Relaxed surfaces of NbOI3 (C2)

Miller indices refer to the conventional cell with roughly a = 14.6 Å, b = 4.0 Å, c = 12.6 Å, beta = 120.1°. A slab's termination, or an adsorbate's site, needn't be the most stable one. Unless it was free, the lattice is the bulk crystal's, which may come from another functional.

A (20-1) slab (12 I, 4 Nb and 4 O atoms), relaxed in r2SCAN+rVV10:
20
Lattice="3.9292 0 0 1.9646 10.9651 0 0 0 27.4979" pbc="T T F"
I 3.678 8.228 7.343
I 1.68 0.998 8.28
I 1.715 4.855 8.758
Nb 3.869 9.432 9.718
O 1.739 9.531 9.745
O 3.706 2.753 10.497
Nb 1.907 2.854 10.505
I 3.673 7.379 11.401
I 1.689 0.323 11.951
I 1.704 4.103 12.855
I 1.704 8.832 14.643
I 3.653 1.646 15.547
I 3.673 5.556 16.097
Nb 1.906 10.081 16.993
O 3.705 10.181 17.001
O 1.74 3.403 17.753
Nb 3.869 3.503 17.78
I 1.714 8.08 18.739
I 3.645 0.972 19.218
I 3.679 4.707 20.155

A (30-2) slab (30 I, 10 Nb and 10 O atoms), relaxed in r2SCAN+rVV10:
50
Lattice="3.9292 0 0 0 34.3297 0 0 0 28.4262" pbc="T T F"
I 3.683 3.85 7.339
I 3.681 30.486 7.58
I 3.644 0.006 7.722
O 1.74 2.199 9.513
Nb 3.87 2.303 9.499
I 1.716 27.458 9.67
Nb 3.87 32.159 9.651
O 1.74 32.263 9.661
I 1.714 19.717 9.842
I 1.68 23.585 9.987
I 3.658 0.121 11.439
I 3.67 4.02 11.531
I 3.673 30.496 11.722
O 3.705 25.755 11.8
Nb 1.906 25.856 11.79
Nb 1.904 21.4 11.907
O 3.703 21.505 11.912
I 3.673 16.697 11.996
I 3.671 8.935 12.241
I 3.65 12.841 12.365
I 1.689 23.671 13.719
I 1.705 27.562 13.832
I 1.708 19.741 13.977
O 1.736 15.043 14.156
Nb 3.866 15.141 14.151
O 1.736 10.749 14.27
Nb 3.866 10.652 14.276
I 1.708 6.052 14.45
I 1.705 32.56 14.595
I 1.689 2.122 14.707
I 3.65 12.952 16.061
I 3.671 16.858 16.185
I 3.673 9.096 16.43
O 3.703 4.288 16.515
Nb 1.904 4.393 16.519
O 3.705 0.038 16.626
Nb 1.906 34.266 16.636
I 3.673 29.626 16.705
I 3.67 21.773 16.895
I 3.658 25.671 16.987
I 1.68 2.207 18.44
I 1.714 6.075 18.584
O 1.74 27.86 18.766
Nb 3.87 27.963 18.775
I 1.716 32.664 18.756
Nb 3.87 23.489 18.927
O 1.74 23.594 18.913
I 3.644 25.787 20.704
I 3.681 29.637 20.846
I 3.683 21.942 21.087

A (40-1) slab (18 I, 6 Nb and 6 O atoms), relaxed in r2SCAN+rVV10:
30
Lattice="3.9292 0 0 1.9646 22.4805 0 0 0 29.2475" pbc="T T F"
I 3.678 6.282 7.351
I 3.646 9.495 9.43
Nb 3.866 6.627 9.989
O 1.736 6.715 10.049
I 1.709 16.677 10.906
I 3.674 4.15 10.956
I 3.679 13.025 11.118
O 1.742 10.472 12.075
Nb 3.872 10.566 12.119
I 3.652 7.704 12.685
I 5.615 19.927 13.011
Nb 1.905 17.06 13.538
O 3.704 17.147 13.586
I 1.706 4.578 14.504
I 1.712 14.603 14.553
I 3.676 0.967 14.695
I 3.67 10.992 14.743
O 3.703 20.903 15.661
Nb 1.904 20.99 15.709
I 1.686 18.123 16.237
I 1.688 7.866 16.563
Nb 1.908 5.004 17.129
O 3.707 5.098 17.173
I 1.716 2.545 18.13
I 1.71 11.42 18.291
I 5.638 21.373 18.342
O 3.701 8.854 19.199
Nb 1.902 8.942 19.258
I 1.682 6.075 19.818
I 1.714 9.288 21.896

A (001) slab (6 I, 2 Nb and 2 O atoms), relaxed in r2SCAN+rVV10:
10
Lattice="3.9292 0 0 -1.9646 7.2963 0 0 0 23.4585" pbc="T T F"
I 1.713 6.357 7.382
I -0.254 3.03 8.574
Nb -0.06 0.565 9.572
O 1.739 0.533 9.678
I 1.683 5.491 11.243
I -0.28 1.805 12.215
O -0.226 6.763 13.781
Nb 1.904 6.731 13.886
I 1.709 4.267 14.885
I -0.251 0.939 16.077

A (40-3) slab (24 I, 8 Nb and 8 O atoms), relaxed in r2SCAN+rVV10:
40
Lattice="3.9292 0 0 1.9646 23.7269 0 0 0 29.9519" pbc="T T F"
I 3.681 3.599 7.337
I 5.611 23.539 8.108
I 1.714 19.699 8.353
Nb 3.869 2.278 9.643
O 1.739 2.175 9.667
Nb 1.904 21.568 10.25
O 3.703 21.672 10.248
I 3.68 16.871 10.704
I 3.645 13.039 11.401
I 3.671 4.189 11.491
I 3.679 9.156 11.661
I 3.654 0.303 11.794
I 1.709 20.116 12.474
O 1.74 15.383 12.988
Nb 3.87 15.482 12.97
Nb 3.868 11.058 13.529
O 1.738 11.16 13.522
I 1.707 6.496 14.177
I 1.69 2.637 14.848
I 3.67 17.382 14.833
I 3.654 13.502 15.104
I 3.67 22.484 15.119
I 3.672 9.644 15.775
O 3.703 4.979 16.43
Nb 1.903 5.081 16.423
Nb 1.906 0.657 16.982
O 3.705 0.756 16.964
I 1.709 19.75 17.478
I 1.689 15.837 18.158
I 1.714 6.983 18.29
I 1.706 11.95 18.461
I 1.68 3.1 18.551
I 3.68 22.995 19.248
O 3.703 18.194 19.704
Nb 1.904 18.298 19.702
Nb 1.904 13.862 20.309
O 3.703 13.964 20.285
I 1.715 20.167 21.599
I 1.681 16.327 21.844
I 1.716 12.541 22.615

A (100) slab (18 I, 6 Nb and 6 O atoms), relaxed in r2SCAN+rVV10:
30
Lattice="3.9292 0 0 0 12.6124 0 0 0 35.828" pbc="T T F"
I 3.678 4.105 7.357
Nb 3.865 3.693 9.985
O 1.736 3.761 10.067
I 3.675 1.043 10.215
I 3.646 6.603 10.255
I 3.68 9.516 12.849
I 3.652 3.966 12.875
O 1.74 6.798 13.071
Nb 3.87 6.873 13.137
I 1.709 0.431 13.715
I 3.671 6.536 15.777
Nb 1.906 0.084 16.354
O 3.705 0.157 16.431
I 1.713 10.046 16.541
I 1.684 2.994 16.59
I 1.684 0.33 19.238
I 1.713 5.89 19.287
O 3.705 3.167 19.397
Nb 1.906 3.24 19.474
I 3.671 9.4 20.051
I 1.709 2.893 22.113
Nb 3.87 9.063 22.691
O 1.74 9.138 22.758
I 3.68 6.42 22.979
I 3.652 11.97 22.953
I 3.675 2.28 25.613
I 3.646 9.333 25.573
O 1.736 12.175 25.761
Nb 3.865 12.243 25.843
I 3.678 11.831 28.471

A (10-1) slab (18 I, 6 Nb and 6 O atoms), relaxed in r2SCAN+rVV10:
30
Lattice="3.9292 0 0 0 13.7065 0 0 0 33.1283" pbc="T T F"
I 3.681 2.774 7.312
I 3.645 13.01 9.002
O 1.739 1.985 9.924
Nb 3.869 2.078 9.876
I 3.68 9.338 10.21
I 3.67 4.394 11.184
O 1.739 11.732 11.535
Nb 3.868 11.635 11.562
I 3.656 0.7 12.446
I 1.712 7.32 13.227
I 3.672 10.814 14.089
I 1.683 3.717 14.812
Nb 1.905 6.464 15.74
O 3.704 6.364 15.778
I 1.709 0.051 16.051
I 1.709 8.768 17.077
Nb 1.905 2.355 17.389
O 3.704 2.454 17.35
I 1.683 5.101 18.316
I 3.672 11.711 19.039
I 1.712 1.499 19.901
I 3.656 8.119 20.683
O 1.739 10.793 21.594
Nb 3.868 10.89 21.566
I 3.67 4.425 21.944
I 3.68 13.187 22.918
O 1.739 6.834 23.204
Nb 3.869 6.74 23.252
I 3.645 9.515 24.126
I 3.681 6.044 25.817

A (20-3) slab (18 I, 6 Nb and 6 O atoms), relaxed in r2SCAN+rVV10:
30
Lattice="3.9292 0 0 -1.9646 19.0256 0 0 0 31.3267" pbc="T T F"
I 3.679 1.53 7.331
Nb -0.06 1.641 9.987
I 1.681 17.757 9.999
O 1.739 1.565 10.057
I -0.257 4.237 10.556
I 1.711 7.693 11.574
I 1.715 14.628 12.295
O -0.224 17.315 12.794
I 3.656 1.117 12.852
Nb 1.905 17.234 12.853
I 1.684 4.782 14.224
Nb 1.902 7.691 14.231
O -0.228 7.605 14.298
I 1.71 10.285 14.824
I 1.709 17.267 15.508
I -0.255 13.709 15.819
I 1.71 1.663 16.501
O -0.228 4.343 17.028
Nb 1.902 4.258 17.095
I 1.684 7.166 17.102
I -0.273 10.833 18.475
Nb -0.059 13.741 18.474
O 1.74 13.66 18.533
I -0.25 16.347 19.032
I 1.711 4.255 19.752
I -0.257 7.713 20.771
Nb -0.06 10.308 21.34
O 1.739 10.385 21.27
I -0.283 13.218 21.328
I -0.25 10.419 23.996

A (201) slab (18 I, 6 Nb and 6 O atoms), relaxed in r2SCAN+rVV10:
30
Lattice="3.9292 0 0 1.9646 17.4466 0 0 0 32.6516" pbc="T T F"
I 3.68 0.888 7.348
I 1.71 14.438 8.898
Nb 5.833 16.988 9.643
O 3.703 17.022 9.741
I 3.648 2.14 10.972
I 3.674 12.508 11.971
I 5.62 16.168 12.428
I 3.676 8.646 13.549
O 1.741 1.28 13.658
Nb 3.871 1.323 13.748
Nb 3.866 11.2 14.289
O 1.736 11.24 14.389
I 3.68 3.883 14.467
I 3.649 13.835 15.567
I 3.67 0.019 16.064
I 1.705 6.799 16.587
I 3.649 10.43 17.084
I 1.715 2.936 18.184
O 1.736 13.025 18.263
Nb 3.866 13.065 18.362
Nb 1.907 5.495 18.903
O 3.706 5.538 18.994
I 3.676 15.619 19.102
I 1.69 8.097 20.223
I 3.674 11.757 20.68
I 1.683 4.679 21.68
O 3.703 7.243 22.91
Nb 1.903 7.277 23.009
I 1.71 9.827 23.753
I 1.715 5.931 25.303

A (101) slab (24 I, 8 Nb and 8 O atoms), relaxed in r2SCAN+rVV10:
40
Lattice="3.9292 0 0 0 23.5832 0 0 0 33.3446" pbc="T T F"
I 3.68 22.735 7.373
I 3.674 18.608 8.121
Nb 3.869 20.962 9.355
O 1.739 20.974 9.457
I 1.708 16.119 10.765
I 3.649 23.243 11.173
I 1.712 12.026 11.581
I 3.655 19.601 11.92
Nb 1.903 14.391 12.789
O 3.702 14.413 12.893
O 1.743 21.861 13.634
Nb 3.873 21.885 13.731
I 3.674 9.543 14.192
I 1.685 16.715 14.564
I 3.68 0.666 14.943
I 3.674 5.436 14.959
I 1.684 13.08 15.373
I 3.671 20.145 15.739
Nb 3.865 7.79 16.195
O 1.736 7.807 16.299
O 3.701 15.39 17.046
Nb 1.901 15.407 17.15
I 1.706 3.052 17.605
I 3.649 10.117 17.972
I 1.71 17.761 18.385
I 1.715 22.531 18.401
I 3.649 6.482 18.78
I 1.709 13.653 19.152
Nb 1.909 1.312 19.614
O 3.707 1.336 19.711
O 1.737 8.783 20.452
Nb 3.867 8.806 20.556
I 1.691 3.596 21.425
I 3.677 11.171 21.764
I 1.685 23.537 22.171
I 3.673 7.078 22.58
O 3.703 2.222 23.887
Nb 1.904 2.235 23.99
I 1.71 4.588 25.223
I 1.716 0.462 25.972
